Relaxed structures: P-3m1 CaI2(0001) on P3121 Se(10-10)

4 cells of CaI2(0001) on 3 of Se(10-10), with [11-20] along [1-210]; the film is strained by −2.6% and −3.6% in the plane and +2.7% along its normal. The learned potential PET-MAD placed the film on the substrate, for up to three pairs of terminations. DFT then relaxed up to 6 Å on each side of the interface, with the rest of the substrate held and the rest of the film rigid, and the same atoms of each slab alone.

The interface (12 Ca, 24 I and 54 Se atoms), relaxed in r2SCAN+rVV10:
90
Lattice="4.312 0 0 0 15.0937 0 0 0 56" pbc="T T F"
Se 2.602 4.926 7.008
Se 2.602 9.957 7.008
Se 2.602 14.988 7.008
Se 1.185 1.598 7.787
Se 1.185 6.629 7.787
Se 1.185 11.66 7.787
Se 2.619 3.26 8.703
Se 2.619 8.291 8.703
Se 2.619 13.322 8.703
Se 0.456 5.018 10.887
Se 0.456 10.05 10.887
Se 0.456 15.081 10.887
Se 3.33 1.677 11.732
Se 3.33 6.708 11.732
Se 3.33 11.739 11.732
Se 0.491 3.354 12.583
Se 0.491 8.385 12.583
Se 0.491 13.417 12.583
Se 2.647 0 14.616
Se 2.647 5.031 14.616
Se 2.647 10.062 14.616
Se 1.174 1.677 15.466
Se 1.174 6.708 15.466
Se 1.174 11.739 15.466
Se 2.647 3.354 16.317
Se 2.647 8.385 16.317
Se 2.647 13.417 16.317
Se 0.491 0 18.35
Se 0.491 5.031 18.35
Se 0.491 10.062 18.35
Se 3.33 1.677 19.201
Se 3.33 6.708 19.201
Se 3.33 11.739 19.201
Se 0.491 3.354 20.052
Se 0.491 8.385 20.052
Se 0.491 13.417 20.052
Se 2.647 0 22.084
Se 2.647 5.031 22.084
Se 2.647 10.062 22.084
Se 1.178 1.687 22.923
Se 1.182 6.712 22.954
Se 1.17 11.733 22.952
Se 2.631 3.369 23.794
Se 2.642 8.397 23.796
Se 2.626 13.422 23.799
Se 0.446 0.083 25.797
Se 0.437 5.089 25.964
Se 0.488 10.094 25.98
Se 3.29 1.725 26.733
Se 3.291 6.77 26.846
Se 3.354 11.816 26.809
Se 0.476 13.558 27.527
Se 0.39 3.401 27.628
Se 0.415 8.457 27.691
I 2.374 1.811 30.947
I 0.233 5.665 30.923
I 2.375 9.438 31.028
I 0.21 13.107 31.124
Ca 2.383 4.36 32.741
Ca 0.219 0.585 32.835
Ca 0.222 8.13 32.826
Ca 2.368 11.879 32.962
I 0.225 3.123 34.608
I 2.379 6.83 34.634
I 2.375 14.447 34.705
I 0.213 10.579 34.754
I 2.374 1.805 38.143
I 0.218 5.578 38.143
I 2.374 9.352 38.143
I 0.218 13.125 38.143
Ca 0.219 0.543 39.984
Ca 2.375 4.316 39.984
Ca 0.219 8.09 39.984
Ca 2.375 11.863 39.984
I 0.219 3.054 41.826
I 2.375 6.827 41.826
I 0.219 10.601 41.826
I 2.375 14.374 41.826
I 2.368 1.785 45.307
I 0.212 5.559 45.307
I 2.368 9.332 45.307
I 0.212 13.105 45.307
Ca 0.213 0.52 47.143
Ca 2.369 4.293 47.143
Ca 0.213 8.067 47.143
Ca 2.369 11.84 47.143
I 0.213 3.03 48.973
I 2.369 6.803 48.973
I 0.213 10.577 48.973
I 2.369 14.35 48.973

The strained slab of P-3m1 CaI2(0001) alone (12 Ca and 24 I atoms), relaxed in r2SCAN+rVV10:
36
Lattice="4.312 0 0 0 15.0937 0 0 0 32" pbc="T T F"
I 2.374 1.817 7.018
I 0.215 5.591 7.018
I 2.367 9.364 7.016
I 0.218 13.142 7.015
Ca 0.218 0.554 8.849
Ca 2.37 4.326 8.849
Ca 0.212 8.099 8.848
Ca 2.369 11.876 8.845
I 0.218 3.064 10.684
I 2.37 6.836 10.681
I 0.216 10.613 10.679
I 2.374 14.385 10.683
I 2.376 1.795 14.155
I 0.22 5.569 14.155
I 2.376 9.342 14.155
I 0.22 13.116 14.155
Ca 0.221 0.533 15.997
Ca 2.377 4.307 15.997
Ca 0.221 8.08 15.997
Ca 2.377 11.854 15.997
I 0.221 3.045 17.838
I 2.377 6.818 17.838
I 0.221 10.591 17.838
I 2.377 14.365 17.838
I 2.369 1.776 21.319
I 0.213 5.549 21.319
I 2.369 9.322 21.319
I 0.213 13.096 21.319
Ca 0.215 0.511 23.155
Ca 2.371 4.284 23.155
Ca 0.215 8.057 23.155
Ca 2.371 11.831 23.155
I 0.215 3.021 24.985
I 2.371 6.794 24.985
I 0.215 10.567 24.985
I 2.371 14.341 24.985
